Relaxed surfaces of CaLiN (Pnma)

Miller indices refer to the conventional cell with roughly a = 8.4 Å, b = 3.7 Å, c = 5.5 Å. A slab's termination, or an adsorbate's site, needn't be the most stable one. Unless it was free, the lattice is the bulk crystal's, which may come from another functional.

A (011) slab (16 Ca, 16 Li and 16 N atoms), relaxed in r2SCAN:
48
Lattice="6.6037 0 0 0 8.4538 0 0 0 26.1044" pbc="T T F"
Li 0.45 4.504 7.584
Li 3.751 8.176 7.584
Ca 0.865 1.259 7.837
Ca 4.167 2.968 7.837
N 5.17 0.869 8.478
N 1.868 3.357 8.478
N 5.327 4.895 8.596
N 2.025 7.786 8.596
Ca 2.981 5.576 9.088
Ca 6.282 7.104 9.088
Li 3.399 0.485 9.54
Li 0.097 3.741 9.54
Li 5.025 4.613 10.567
Li 1.723 8.067 10.567
Ca 5.513 1.311 10.874
Ca 2.211 2.915 10.874
N 3.187 0.813 11.543
N 6.489 3.414 11.543
N 3.275 5.013 11.534
N 6.577 7.668 11.534
Ca 0.949 5.541 12.182
Ca 4.251 7.14 12.182
Li 1.422 0.427 12.538
Li 4.724 3.8 12.538
Li 3.03 4.654 13.567
Li 6.331 8.027 13.567
Ca 3.502 1.314 13.922
Ca 0.2 2.913 13.922
N 1.177 0.786 14.571
N 4.478 3.441 14.571
N 1.264 5.04 14.561
N 4.566 7.641 14.561
Ca 5.542 5.538 15.23
Ca 2.24 7.142 15.23
Li 6.03 0.386 15.537
Li 2.728 3.841 15.537
Li 1.052 4.712 16.564
Li 4.354 7.968 16.564
Ca 1.471 1.349 17.017
Ca 4.773 2.877 17.017
N 5.728 0.668 17.508
N 2.426 3.559 17.508
N 5.885 5.096 17.626
N 2.584 7.584 17.626
Ca 3.587 5.486 18.267
Ca 0.285 7.195 18.267
Li 4.002 0.277 18.52
Li 0.7 3.95 18.52

A (201) slab (16 Ca, 16 Li and 16 N atoms), relaxed in r2SCAN:
48
Lattice="3.643 0 0 0 13.8859 0 0 0 27.3424" pbc="T T F"
Li 2.732 8.764 7.591
Ca 0.911 11.567 7.574
Ca 2.732 1.063 7.843
Li 0.911 4.544 8.236
N 0.911 9.379 8.41
N 0.911 2.305 8.54
N 2.732 12.601 8.678
Li 2.732 3.475 8.821
N 2.732 5.456 8.969
Ca 0.911 6.956 9.315
Li 0.911 13.295 9.598
Ca 2.732 10.236 9.812
Li 2.732 13.164 10.825
Ca 0.911 2.134 10.878
Ca 2.732 5.256 11.318
N 0.911 13.645 11.645
N 0.911 6.871 11.863
Li 0.911 8.919 11.938
Li 2.732 7.792 12.03
N 2.732 9.911 12.165
N 2.732 2.998 12.278
Ca 0.911 11.464 12.714
Ca 2.732 0.696 13.096
Li 0.911 3.5 13.127
Li 2.732 3.685 14.216
Ca 0.911 6.489 14.247
Ca 2.732 9.607 14.629
N 0.911 4.187 15.065
N 0.911 11.16 15.177
Li 0.911 13.279 15.312
Li 2.732 12.152 15.405
N 2.732 0.314 15.479
N 2.732 7.425 15.698
Ca 0.911 1.929 16.024
Ca 2.732 5.051 16.465
Li 0.911 7.906 16.518
Ca 0.911 10.835 17.53
Li 2.732 7.776 17.744
Ca 2.732 0.229 18.028
N 0.911 1.729 18.373
Li 0.911 3.71 18.522
N 0.911 8.47 18.664
N 2.732 4.88 18.803
N 2.732 11.692 18.932
Li 2.732 2.641 19.107
Ca 0.911 6.122 19.5
Ca 2.732 9.503 19.768
Li 0.911 12.307 19.752

A (100) slab (8 Ca, 8 Li and 8 N atoms), relaxed in r2SCAN:
24
Lattice="3.643 0 0 0 5.508 0 0 0 30.338" pbc="T T F"
Ca 0.911 2.721 7.613
N 2.732 4.093 8.192
Li 0.911 5.138 8.353
Li 2.732 0.386 9.182
N 0.911 1.322 9.565
Ca 2.732 2.863 10.205
Ca 0.911 0.124 11.712
N 2.732 4.077 12.306
Li 0.911 3.18 12.707
Li 2.732 2.334 13.447
N 0.911 1.434 13.824
Ca 2.732 5.371 14.376
Ca 0.911 2.617 15.962
N 2.732 4.188 16.514
Li 0.911 5.088 16.891
Li 2.732 0.426 17.631
N 0.911 1.323 18.032
Ca 2.732 2.878 18.626
Ca 0.911 0.109 20.133
N 2.732 4.076 20.773
Li 0.911 3.14 21.156
Li 2.732 2.384 21.985
N 0.911 1.339 22.146
Ca 2.732 5.475 22.725

A (101) slab (12 Ca, 12 Li and 12 N atoms), relaxed in r2SCAN:
36
Lattice="3.643 0 0 0 10.0898 0 0 0 28.6161" pbc="T T F"
Li 0.911 8.993 7.295
Li 2.732 2.898 7.941
N 2.732 9.504 8.166
N 0.911 3.177 8.939
Ca 0.911 5.531 8.922
Ca 0.911 0.694 9.066
Ca 2.732 8.408 10.224
N 2.732 5.933 10.43
Ca 2.732 3.48 10.555
N 0.911 9.699 11.346
Li 0.911 6.172 11.46
Li 2.732 0.409 11.852
Li 0.911 1.511 12.152
Li 2.732 5.897 12.558
N 2.732 2.354 12.689
N 0.911 6.084 13.504
Ca 0.911 8.552 13.465
Ca 0.911 3.656 13.712
Ca 2.732 1.288 14.904
N 2.732 8.95 15.112
Ca 2.732 6.482 15.151
N 0.911 2.59 15.927
Li 0.911 9.137 16.058
Li 2.732 3.434 16.464
Li 0.911 4.535 16.764
Li 2.732 8.862 17.156
N 2.732 5.335 17.27
Ca 0.911 1.465 18.061
N 0.911 9.101 18.186
Ca 0.911 6.626 18.392
Ca 2.732 4.25 19.55
N 2.732 1.768 19.677
Ca 2.732 9.503 19.695
N 0.911 5.529 20.45
Li 0.911 2.046 20.675
Li 2.732 6.041 21.321
